Relaxed surfaces of Nb14S5 (Pnma)

Miller indices refer to the conventional cell with roughly a = 18.5 Å, b = 3.4 Å, c = 19.8 Å. A slab's termination, or an adsorbate's site, needn't be the most stable one. Unless it was free, the lattice is the bulk crystal's, which may come from another functional.

A (100) slab with S added as an adsorbate (Nb112S41), relaxed in RPBE with the first 76 atoms held:
153
Lattice="6.822 0 0 0 20.0003 0 0 0 35.3299" pbc="T T F"
S 2.558 1.773 6.322
S 5.969 1.773 6.322
Nb 0.853 3.821 6.546
Nb 4.264 3.821 6.546
Nb 2.558 6 7.116
Nb 5.969 6 7.116
Nb 0.853 8.223 7.898
Nb 4.264 8.223 7.898
Nb 0.853 0.868 8.038
Nb 4.264 0.868 8.038
S 0.853 18.198 8.387
S 4.264 18.198 8.387
Nb 2.558 3.073 8.645
Nb 5.969 3.073 8.645
Nb 2.558 10.27 9.071
Nb 5.969 10.27 9.071
Nb 0.853 5.156 9.305
Nb 4.264 5.156 9.305
S 0.853 14.834 9.275
S 4.264 14.834 9.275
Nb 2.558 16.692 9.514
Nb 5.969 16.692 9.514
S 2.558 0.658 9.922
S 5.969 0.658 9.922
Nb 2.558 7.241 9.995
Nb 5.969 7.241 9.995
Nb 0.853 12.234 10.359
Nb 4.264 12.234 10.359
Nb 0.853 2.284 10.847
Nb 4.264 2.284 10.847
Nb 0.853 18.937 10.775
Nb 4.264 18.937 10.775
Nb 0.853 9.1 11.126
Nb 4.264 9.1 11.126
S 0.853 6.405 11.649
S 4.264 6.405 11.649
Nb 2.558 4.491 11.735
Nb 5.969 4.491 11.735
Nb 0.853 15.521 11.741
Nb 4.264 15.521 11.741
S 2.558 13.546 11.838
S 5.969 13.546 11.838
Nb 2.558 10.87 12.322
Nb 5.969 10.87 12.322
Nb 2.558 0.995 12.697
Nb 5.969 0.995 12.697
Nb 2.558 17.691 12.672
Nb 5.969 17.691 12.672
Nb 2.558 7.546 13.158
Nb 5.969 7.546 13.158
Nb 0.853 12.72 13.55
Nb 4.264 12.72 13.55
S 0.853 19.304 13.558
S 4.264 19.304 13.558
Nb 0.853 3.324 14.025
Nb 4.264 3.324 14.025
S 2.558 5.206 14.129
S 5.969 5.206 14.129
Nb 2.558 14.836 14.244
Nb 5.969 14.836 14.244
Nb 0.853 9.624 14.342
Nb 4.264 9.624 14.342
Nb 0.853 16.954 14.876
Nb 4.264 16.954 14.876
S 2.558 1.769 15.098
S 5.969 1.769 15.098
Nb 2.558 19.307 15.505
Nb 5.969 19.307 15.505
Nb 0.853 6.44 15.591
Nb 4.264 6.44 15.591
S 2.558 8.395 15.706
S 5.969 8.395 15.706
Nb 2.558 11.645 15.778
Nb 5.969 11.645 15.778
Nb 2.558 4.053 16.418
Nb 5.969 4.053 16.418
Nb 0.853 14.056 16.416
Nb 4.264 14.055 16.416
Nb 4.264 1.64 17.05
Nb 0.853 1.641 17.053
S 0.853 18.39 17.127
S 4.264 18.395 17.127
Nb 2.562 16.438 17.246
Nb 5.966 16.438 17.246
Nb 0.853 9.31 17.325
Nb 4.264 9.309 17.324
S 0.853 11.776 17.732
S 4.264 11.771 17.732
Nb 2.557 6.956 17.951
Nb 5.97 6.956 17.951
Nb 2.556 19.619 18.488
Nb 5.972 19.619 18.488
Nb 0.853 4.834 18.583
Nb 4.264 4.837 18.575
S 0.853 15.207 18.709
S 4.264 15.213 18.714
Nb 2.564 13.328 18.805
Nb 5.964 13.328 18.805
Nb 2.559 2.716 19.274
Nb 5.968 2.716 19.274
S 2.558 9.307 19.271
S 5.97 9.307 19.271
Nb 0.853 17.546 19.688
Nb 4.264 17.554 19.692
Nb 0.853 10.997 20.134
Nb 4.264 10.995 20.132
Nb 0.853 7.689 20.151
Nb 4.264 7.69 20.151
Nb 0.853 0.873 20.507
Nb 4.264 0.878 20.512
S 0.853 3.547 20.981
S 4.264 3.574 20.968
Nb 2.556 5.525 21.08
Nb 5.971 5.525 21.08
Nb 0.853 14.483 21.101
Nb 4.264 14.492 21.113
S 2.562 16.406 21.204
S 5.965 16.405 21.204
Nb 2.557 19.106 21.714
Nb 5.97 19.106 21.714
Nb 2.559 12.28 21.98
Nb 5.969 12.28 21.98
Nb 2.559 8.931 22.05
Nb 5.968 8.931 22.05
Nb 2.591 2.272 22.442
Nb 5.937 2.271 22.442
Nb 0.853 17.222 22.828
S 0.853 10.648 22.894
S 4.264 10.654 22.911
Nb 4.264 17.252 22.868
Nb 0.853 6.68 23.308
Nb 4.264 6.685 23.31
S 2.561 4.824 23.544
S 5.967 4.824 23.544
Nb 2.562 15.144 23.541
Nb 5.966 15.144 23.541
Nb 0.853 0.26 23.712
Nb 4.264 0.312 23.81
Nb 0.853 13.051 24.186
Nb 4.264 13.052 24.198
S 2.555 8.186 24.437
S 5.972 8.186 24.437
Nb 2.543 10.844 24.785
Nb 5.985 10.844 24.785
Nb 2.493 18.2 24.983
Nb 6.035 18.2 24.984
Nb 0.853 15.93 25.74
Nb 4.264 15.972 25.74
S 4.264 19.39 26.231
Nb 2.583 13.769 26.294
Nb 5.945 13.769 26.294
S 4.264 11.706 26.508
S 0.853 11.763 26.505

A (100) slab with O added as an adsorbate (Nb112OS40), relaxed in RPBE with the first 76 atoms held:
153
Lattice="6.822 0 0 0 20.0003 0 0 0 35.3299" pbc="T T F"
S 2.558 1.773 6.322
S 5.969 1.773 6.322
Nb 0.853 3.821 6.546
Nb 4.264 3.821 6.546
Nb 2.558 6 7.116
Nb 5.969 6 7.116
Nb 0.853 8.223 7.898
Nb 4.264 8.223 7.898
Nb 0.853 0.868 8.038
Nb 4.264 0.868 8.038
S 0.853 18.198 8.387
S 4.264 18.198 8.387
Nb 2.558 3.073 8.645
Nb 5.969 3.073 8.645
Nb 2.558 10.27 9.071
Nb 5.969 10.27 9.071
Nb 0.853 5.156 9.305
Nb 4.264 5.156 9.305
S 0.853 14.834 9.275
S 4.264 14.834 9.275
Nb 2.558 16.692 9.514
Nb 5.969 16.692 9.514
S 2.558 0.658 9.922
S 5.969 0.658 9.922
Nb 2.558 7.241 9.995
Nb 5.969 7.241 9.995
Nb 0.853 12.234 10.359
Nb 4.264 12.234 10.359
Nb 0.853 2.284 10.847
Nb 4.264 2.284 10.847
Nb 0.853 18.937 10.775
Nb 4.264 18.937 10.775
Nb 0.853 9.1 11.126
Nb 4.264 9.1 11.126
S 0.853 6.405 11.649
S 4.264 6.405 11.649
Nb 2.558 4.491 11.735
Nb 5.969 4.491 11.735
Nb 0.853 15.521 11.741
Nb 4.264 15.521 11.741
S 2.558 13.546 11.838
S 5.969 13.546 11.838
Nb 2.558 10.87 12.322
Nb 5.969 10.87 12.322
Nb 2.558 0.995 12.697
Nb 5.969 0.995 12.697
Nb 2.558 17.691 12.672
Nb 5.969 17.691 12.672
Nb 2.558 7.546 13.158
Nb 5.969 7.546 13.158
Nb 0.853 12.72 13.55
Nb 4.264 12.72 13.55
S 0.853 19.304 13.558
S 4.264 19.304 13.558
Nb 0.853 3.324 14.025
Nb 4.264 3.324 14.025
S 2.558 5.206 14.129
S 5.969 5.206 14.129
Nb 2.558 14.836 14.244
Nb 5.969 14.836 14.244
Nb 0.853 9.624 14.342
Nb 4.264 9.624 14.342
Nb 0.853 16.954 14.876
Nb 4.264 16.954 14.876
S 2.558 1.769 15.098
S 5.969 1.769 15.098
Nb 2.558 19.307 15.505
Nb 5.969 19.307 15.505
Nb 0.853 6.44 15.591
Nb 4.264 6.44 15.591
S 2.558 8.395 15.706
S 5.969 8.395 15.706
Nb 2.558 11.645 15.778
Nb 5.969 11.645 15.778
Nb 2.558 4.053 16.418
Nb 5.969 4.053 16.418
Nb 0.853 14.053 16.418
Nb 4.264 14.054 16.418
Nb 0.853 1.649 17.05
Nb 4.264 1.649 17.05
S 0.853 18.38 17.125
S 4.264 18.386 17.123
Nb 2.561 16.429 17.245
Nb 5.967 16.429 17.245
Nb 0.853 9.308 17.325
Nb 4.264 9.309 17.324
S 0.853 11.771 17.733
S 4.264 11.772 17.727
Nb 2.559 6.956 17.952
Nb 5.969 6.956 17.952
Nb 2.558 19.623 18.478
Nb 5.969 19.623 18.478
Nb 0.853 4.84 18.58
Nb 4.264 4.84 18.582
S 0.853 15.199 18.717
S 4.264 15.2 18.718
Nb 2.561 13.324 18.813
Nb 5.966 13.324 18.813
Nb 2.559 2.721 19.273
Nb 5.968 2.721 19.273
S 2.559 9.308 19.271
S 5.969 9.308 19.271
Nb 0.853 17.546 19.67
Nb 4.264 17.543 19.673
Nb 0.853 10.995 20.133
Nb 4.264 10.996 20.132
Nb 0.853 7.694 20.152
Nb 4.264 7.69 20.151
Nb 0.853 0.875 20.495
Nb 4.264 0.875 20.501
S 0.853 3.555 20.976
S 4.264 3.551 20.982
Nb 2.558 5.523 21.085
Nb 5.97 5.523 21.085
Nb 0.853 14.505 21.131
Nb 4.264 14.505 21.121
S 2.557 16.41 21.198
S 5.97 16.41 21.198
Nb 2.559 19.11 21.685
Nb 5.968 19.11 21.685
Nb 2.552 12.294 21.985
Nb 5.976 12.294 21.985
Nb 2.55 8.93 22.05
Nb 5.978 8.93 22.05
Nb 2.548 2.242 22.465
Nb 5.979 2.242 22.465
S 4.264 10.647 22.83
Nb 0.853 17.276 22.843
Nb 4.264 17.263 22.837
S 0.853 10.669 22.926
Nb 0.853 6.692 23.314
Nb 4.264 6.682 23.302
S 2.556 4.831 23.552
S 5.971 4.831 23.552
Nb 2.554 15.175 23.577
Nb 5.974 15.175 23.577
Nb 0.853 0.328 23.753
Nb 4.264 0.284 23.758
Nb 0.853 13.047 24.223
Nb 4.264 13.065 24.168
S 2.572 8.191 24.437
S 5.955 8.191 24.437
Nb 2.649 10.866 24.785
Nb 5.879 10.866 24.785
Nb 2.575 18.337 24.906
Nb 5.952 18.337 24.906
Nb 4.264 15.971 25.683
Nb 0.853 16.141 25.69
Nb 2.497 13.799 26.377
Nb 6.03 13.799 26.377
S 0.853 11.478 26.455
S 4.264 11.897 26.549
O 0.853 14.68 27.218

A (100) slab with O added as an adsorbate (Nb112OS40), relaxed in RPBE with the first 76 atoms held:
153
Lattice="6.822 0 0 0 20.0003 0 0 0 35.3299" pbc="T T F"
S 2.558 1.773 6.322
S 5.969 1.773 6.322
Nb 0.853 3.821 6.546
Nb 4.264 3.821 6.546
Nb 2.558 6 7.116
Nb 5.969 6 7.116
Nb 0.853 8.223 7.898
Nb 4.264 8.223 7.898
Nb 0.853 0.868 8.038
Nb 4.264 0.868 8.038
S 0.853 18.198 8.387
S 4.264 18.198 8.387
Nb 2.558 3.073 8.645
Nb 5.969 3.073 8.645
Nb 2.558 10.27 9.071
Nb 5.969 10.27 9.071
Nb 0.853 5.156 9.305
Nb 4.264 5.156 9.305
S 0.853 14.834 9.275
S 4.264 14.834 9.275
Nb 2.558 16.692 9.514
Nb 5.969 16.692 9.514
S 2.558 0.658 9.922
S 5.969 0.658 9.922
Nb 2.558 7.241 9.995
Nb 5.969 7.241 9.995
Nb 0.853 12.234 10.359
Nb 4.264 12.234 10.359
Nb 0.853 2.284 10.847
Nb 4.264 2.284 10.847
Nb 0.853 18.937 10.775
Nb 4.264 18.937 10.775
Nb 0.853 9.1 11.126
Nb 4.264 9.1 11.126
S 0.853 6.405 11.649
S 4.264 6.405 11.649
Nb 2.558 4.491 11.735
Nb 5.969 4.491 11.735
Nb 0.853 15.521 11.741
Nb 4.264 15.521 11.741
S 2.558 13.546 11.838
S 5.969 13.546 11.838
Nb 2.558 10.87 12.322
Nb 5.969 10.87 12.322
Nb 2.558 0.995 12.697
Nb 5.969 0.995 12.697
Nb 2.558 17.691 12.672
Nb 5.969 17.691 12.672
Nb 2.558 7.546 13.158
Nb 5.969 7.546 13.158
Nb 0.853 12.72 13.55
Nb 4.264 12.72 13.55
S 0.853 19.304 13.558
S 4.264 19.304 13.558
Nb 0.853 3.324 14.025
Nb 4.264 3.324 14.025
S 2.558 5.206 14.129
S 5.969 5.206 14.129
Nb 2.558 14.836 14.244
Nb 5.969 14.836 14.244
Nb 0.853 9.624 14.342
Nb 4.264 9.624 14.342
Nb 0.853 16.954 14.876
Nb 4.264 16.954 14.876
S 2.558 1.769 15.098
S 5.969 1.769 15.098
Nb 2.558 19.307 15.505
Nb 5.969 19.307 15.505
Nb 0.853 6.44 15.591
Nb 4.264 6.44 15.591
S 2.558 8.395 15.706
S 5.969 8.395 15.706
Nb 2.558 11.645 15.778
Nb 5.969 11.645 15.778
Nb 2.558 4.053 16.418
Nb 5.969 4.053 16.418
Nb 0.854 14.054 16.418
Nb 4.263 14.054 16.418
Nb 0.853 1.644 17.049
Nb 4.264 1.644 17.049
S 0.851 18.386 17.124
S 4.265 18.386 17.124
Nb 2.558 16.437 17.244
Nb 0.854 9.308 17.324
Nb 4.262 9.308 17.324
Nb 5.969 16.431 17.255
S 0.852 11.773 17.732
S 4.264 11.773 17.732
Nb 2.558 6.956 17.951
Nb 5.969 6.955 17.95
Nb 2.558 19.618 18.484
Nb 5.969 19.62 18.485
Nb 0.852 4.837 18.579
Nb 4.264 4.837 18.579
S 0.855 15.202 18.716
S 4.262 15.202 18.716
Nb 2.558 13.317 18.816
Nb 5.969 13.328 18.813
Nb 2.558 2.719 19.269
Nb 5.969 2.716 19.272
S 2.558 9.304 19.273
S 5.969 9.306 19.269
Nb 0.854 17.543 19.677
Nb 4.263 17.543 19.677
Nb 0.851 7.689 20.149
Nb 4.265 7.689 20.149
Nb 0.854 10.99 20.133
Nb 4.263 10.99 20.133
Nb 0.853 0.873 20.497
Nb 4.263 0.873 20.497
S 0.855 3.551 20.974
S 4.262 3.551 20.974
Nb 2.558 5.52 21.082
Nb 5.969 5.523 21.082
Nb 0.848 14.503 21.121
Nb 4.269 14.503 21.121
S 2.558 16.41 21.215
S 5.969 16.416 21.209
Nb 2.558 19.108 21.694
Nb 5.969 19.111 21.701
Nb 2.558 8.925 22.046
Nb 5.969 8.924 22.05
Nb 2.558 12.293 21.983
Nb 5.969 12.292 21.977
Nb 5.969 2.253 22.445
Nb 2.558 2.254 22.453
S 0.852 10.654 22.885
S 4.265 10.654 22.885
Nb 0.841 17.268 22.864
Nb 4.275 17.268 22.864
Nb 0.85 6.676 23.303
Nb 4.267 6.676 23.303
S 2.558 4.823 23.548
S 5.969 4.818 23.546
Nb 5.969 15.152 23.548
Nb 2.558 15.164 23.563
Nb 0.853 0.311 23.762
Nb 4.264 0.311 23.762
Nb 0.848 13.052 24.184
Nb 4.269 13.052 24.184
S 2.558 8.178 24.43
S 5.969 8.178 24.436
Nb 2.558 10.833 24.761
Nb 5.969 10.835 24.757
Nb 2.558 18.374 24.857
Nb 5.969 18.357 24.935
Nb 0.93 16.001 25.774
Nb 4.187 16.001 25.774
Nb 5.969 13.741 26.215
Nb 2.558 13.665 26.365
S 0.862 11.71 26.504
S 4.255 11.71 26.504
O 2.558 15.621 27.01

A (100) slab with OH added as an adsorbate (HNb112OS40), relaxed in RPBE with the first 76 atoms held:
154
Lattice="6.822 0 0 0 20.0003 0 0 0 35.3299" pbc="T T F"
S 2.558 1.773 6.322
S 5.969 1.773 6.322
Nb 0.853 3.821 6.546
Nb 4.264 3.821 6.546
Nb 2.558 6 7.116
Nb 5.969 6 7.116
Nb 0.853 8.223 7.898
Nb 4.264 8.223 7.898
Nb 0.853 0.868 8.038
Nb 4.264 0.868 8.038
S 0.853 18.198 8.387
S 4.264 18.198 8.387
Nb 2.558 3.073 8.645
Nb 5.969 3.073 8.645
Nb 2.558 10.27 9.071
Nb 5.969 10.27 9.071
Nb 0.853 5.156 9.305
Nb 4.264 5.156 9.305
S 0.853 14.834 9.275
S 4.264 14.834 9.275
Nb 2.558 16.692 9.514
Nb 5.969 16.692 9.514
S 2.558 0.658 9.922
S 5.969 0.658 9.922
Nb 2.558 7.241 9.995
Nb 5.969 7.241 9.995
Nb 0.853 12.234 10.359
Nb 4.264 12.234 10.359
Nb 0.853 2.284 10.847
Nb 4.264 2.284 10.847
Nb 0.853 18.937 10.775
Nb 4.264 18.937 10.775
Nb 0.853 9.1 11.126
Nb 4.264 9.1 11.126
S 0.853 6.405 11.649
S 4.264 6.405 11.649
Nb 2.558 4.491 11.735
Nb 5.969 4.491 11.735
Nb 0.853 15.521 11.741
Nb 4.264 15.521 11.741
S 2.558 13.546 11.838
S 5.969 13.546 11.838
Nb 2.558 10.87 12.322
Nb 5.969 10.87 12.322
Nb 2.558 0.995 12.697
Nb 5.969 0.995 12.697
Nb 2.558 17.691 12.672
Nb 5.969 17.691 12.672
Nb 2.558 7.546 13.158
Nb 5.969 7.546 13.158
Nb 0.853 12.72 13.55
Nb 4.264 12.72 13.55
S 0.853 19.304 13.558
S 4.264 19.304 13.558
Nb 0.853 3.324 14.025
Nb 4.264 3.324 14.025
S 2.558 5.206 14.129
S 5.969 5.206 14.129
Nb 2.558 14.836 14.244
Nb 5.969 14.836 14.244
Nb 0.853 9.624 14.342
Nb 4.264 9.624 14.342
Nb 0.853 16.954 14.876
Nb 4.264 16.954 14.876
S 2.558 1.769 15.098
S 5.969 1.769 15.098
Nb 2.558 19.307 15.505
Nb 5.969 19.307 15.505
Nb 0.853 6.44 15.591
Nb 4.264 6.44 15.591
S 2.558 8.395 15.706
S 5.969 8.395 15.706
Nb 2.558 11.645 15.778
Nb 5.969 11.645 15.778
Nb 2.558 4.053 16.418
Nb 5.969 4.053 16.418
Nb 0.853 14.055 16.417
Nb 4.264 14.056 16.417
Nb 0.853 1.64 17.052
Nb 4.264 1.642 17.052
S 0.853 18.392 17.127
S 4.264 18.389 17.127
Nb 2.556 16.437 17.246
Nb 5.971 16.437 17.246
Nb 0.853 9.309 17.324
Nb 4.264 9.31 17.325
S 0.853 11.772 17.732
S 4.264 11.774 17.731
Nb 2.559 6.956 17.95
Nb 5.969 6.956 17.95
Nb 2.561 19.619 18.489
Nb 5.966 19.619 18.489
Nb 0.853 4.837 18.578
Nb 4.264 4.836 18.583
S 0.853 15.209 18.715
S 4.264 15.208 18.712
Nb 2.557 13.327 18.808
Nb 5.97 13.327 18.808
Nb 2.56 2.718 19.272
Nb 5.967 2.718 19.272
S 2.559 9.305 19.272
S 5.969 9.305 19.272
Nb 0.853 17.549 19.691
Nb 4.264 17.545 19.685
Nb 0.853 7.689 20.15
Nb 4.264 7.688 20.15
Nb 0.853 10.994 20.131
Nb 4.264 10.994 20.131
Nb 0.853 0.87 20.5
Nb 4.264 0.872 20.509
S 4.264 3.541 20.987
S 0.853 3.56 20.969
Nb 2.559 5.524 21.082
Nb 5.969 5.524 21.082
Nb 0.853 14.496 21.116
Nb 4.264 14.491 21.108
S 2.557 16.409 21.202
S 5.971 16.409 21.202
Nb 2.558 19.105 21.717
Nb 5.969 19.105 21.717
Nb 2.558 8.928 22.049
Nb 5.97 8.928 22.049
Nb 2.558 12.28 21.979
Nb 5.969 12.28 21.979
Nb 2.53 2.247 22.454
Nb 5.997 2.247 22.454
Nb 4.264 17.24 22.834
S 4.264 10.649 22.895
S 0.853 10.652 22.902
Nb 0.853 17.249 22.874
Nb 0.853 6.683 23.304
Nb 4.264 6.68 23.304
S 2.557 4.826 23.548
S 5.971 4.826 23.548
Nb 2.558 15.149 23.545
Nb 5.969 15.149 23.545
Nb 0.853 0.318 23.715
Nb 4.264 0.283 23.779
Nb 0.853 13.045 24.196
Nb 4.264 13.052 24.19
S 2.559 8.184 24.436
S 5.969 8.184 24.436
Nb 2.568 10.839 24.778
Nb 5.96 10.839 24.778
Nb 2.602 18.239 24.975
Nb 5.926 18.239 24.976
Nb 0.853 15.95 25.736
Nb 4.264 15.949 25.696
Nb 2.542 13.76 26.3
Nb 5.985 13.76 26.3
O 0.853 18.135 26.434
S 0.853 11.714 26.511
S 4.264 11.743 26.501
H 0.853 18.414 27.366

A (100) slab with Cl added as an adsorbate (ClNb112S40), relaxed in RPBE with the first 76 atoms held:
153
Lattice="6.822 0 0 0 20.0003 0 0 0 35.3299" pbc="T T F"
S 2.558 1.773 6.322
S 5.969 1.773 6.322
Nb 0.853 3.821 6.546
Nb 4.264 3.821 6.546
Nb 2.558 6 7.116
Nb 5.969 6 7.116
Nb 0.853 8.223 7.898
Nb 4.264 8.223 7.898
Nb 0.853 0.868 8.038
Nb 4.264 0.868 8.038
S 0.853 18.198 8.387
S 4.264 18.198 8.387
Nb 2.558 3.073 8.645
Nb 5.969 3.073 8.645
Nb 2.558 10.27 9.071
Nb 5.969 10.27 9.071
Nb 0.853 5.156 9.305
Nb 4.264 5.156 9.305
S 0.853 14.834 9.275
S 4.264 14.834 9.275
Nb 2.558 16.692 9.514
Nb 5.969 16.692 9.514
S 2.558 0.658 9.922
S 5.969 0.658 9.922
Nb 2.558 7.241 9.995
Nb 5.969 7.241 9.995
Nb 0.853 12.234 10.359
Nb 4.264 12.234 10.359
Nb 0.853 2.284 10.847
Nb 4.264 2.284 10.847
Nb 0.853 18.937 10.775
Nb 4.264 18.937 10.775
Nb 0.853 9.1 11.126
Nb 4.264 9.1 11.126
S 0.853 6.405 11.649
S 4.264 6.405 11.649
Nb 2.558 4.491 11.735
Nb 5.969 4.491 11.735
Nb 0.853 15.521 11.741
Nb 4.264 15.521 11.741
S 2.558 13.546 11.838
S 5.969 13.546 11.838
Nb 2.558 10.87 12.322
Nb 5.969 10.87 12.322
Nb 2.558 0.995 12.697
Nb 5.969 0.995 12.697
Nb 2.558 17.691 12.672
Nb 5.969 17.691 12.672
Nb 2.558 7.546 13.158
Nb 5.969 7.546 13.158
Nb 0.853 12.72 13.55
Nb 4.264 12.72 13.55
S 0.853 19.304 13.558
S 4.264 19.304 13.558
Nb 0.853 3.324 14.025
Nb 4.264 3.324 14.025
S 2.558 5.206 14.129
S 5.969 5.206 14.129
Nb 2.558 14.836 14.244
Nb 5.969 14.836 14.244
Nb 0.853 9.624 14.342
Nb 4.264 9.624 14.342
Nb 0.853 16.954 14.876
Nb 4.264 16.954 14.876
S 2.558 1.769 15.098
S 5.969 1.769 15.098
Nb 2.558 19.307 15.505
Nb 5.969 19.307 15.505
Nb 0.853 6.44 15.591
Nb 4.264 6.44 15.591
S 2.558 8.395 15.706
S 5.969 8.395 15.706
Nb 2.558 11.645 15.778
Nb 5.969 11.645 15.778
Nb 2.558 4.053 16.418
Nb 5.969 4.053 16.418
Nb 0.853 14.056 16.417
Nb 4.264 14.057 16.417
Nb 0.853 1.641 17.052
Nb 4.264 1.642 17.052
S 0.853 18.394 17.128
S 4.264 18.388 17.127
Nb 2.556 16.437 17.246
Nb 5.972 16.437 17.246
Nb 0.853 9.31 17.325
Nb 4.264 9.31 17.325
S 0.853 11.774 17.732
S 4.264 11.775 17.731
Nb 2.559 6.957 17.95
Nb 5.969 6.957 17.95
Nb 2.561 19.62 18.49
Nb 5.966 19.62 18.49
Nb 0.853 4.838 18.577
Nb 4.264 4.836 18.583
S 0.853 15.21 18.715
S 4.264 15.209 18.712
Nb 2.557 13.328 18.807
Nb 5.97 13.328 18.807
Nb 2.56 2.719 19.273
Nb 5.967 2.719 19.273
S 2.559 9.307 19.271
S 5.969 9.307 19.271
Nb 0.853 17.55 19.693
Nb 4.264 17.544 19.686
Nb 0.853 7.691 20.15
Nb 0.853 10.995 20.131
Nb 4.264 10.996 20.131
Nb 4.264 7.69 20.15
Nb 0.853 0.872 20.501
Nb 4.264 0.87 20.509
S 4.264 3.54 20.988
S 0.853 3.563 20.969
Nb 2.559 5.525 21.083
Nb 5.969 5.525 21.083
Nb 0.853 14.503 21.118
Nb 4.264 14.496 21.108
S 2.553 16.411 21.204
S 5.974 16.411 21.204
Nb 2.554 19.103 21.717
Nb 5.973 19.103 21.717
Nb 2.558 8.932 22.048
Nb 5.97 8.932 22.048
Nb 2.558 12.286 21.979
Nb 5.969 12.286 21.979
Nb 2.528 2.244 22.454
Nb 6 2.244 22.454
Nb 4.264 17.234 22.827
S 0.853 10.657 22.901
S 4.264 10.652 22.893
Nb 0.853 17.253 22.884
Nb 0.853 6.686 23.304
Nb 4.264 6.682 23.304
S 2.556 4.829 23.548
S 5.971 4.829 23.548
Nb 2.557 15.157 23.549
Nb 5.97 15.157 23.549
Nb 0.853 0.323 23.727
Nb 4.264 0.27 23.769
Nb 0.853 13.051 24.195
Nb 4.264 13.057 24.185
S 2.559 8.188 24.435
S 5.969 8.188 24.435
Nb 2.568 10.844 24.776
Nb 5.959 10.844 24.776
Nb 2.641 18.252 24.975
Nb 5.886 18.252 24.975
Nb 4.264 15.963 25.705
Nb 0.853 15.952 25.764
Nb 2.542 13.758 26.29
Nb 5.985 13.758 26.29
S 0.853 11.712 26.511
S 4.264 11.745 26.495
Cl 0.853 18.376 26.901
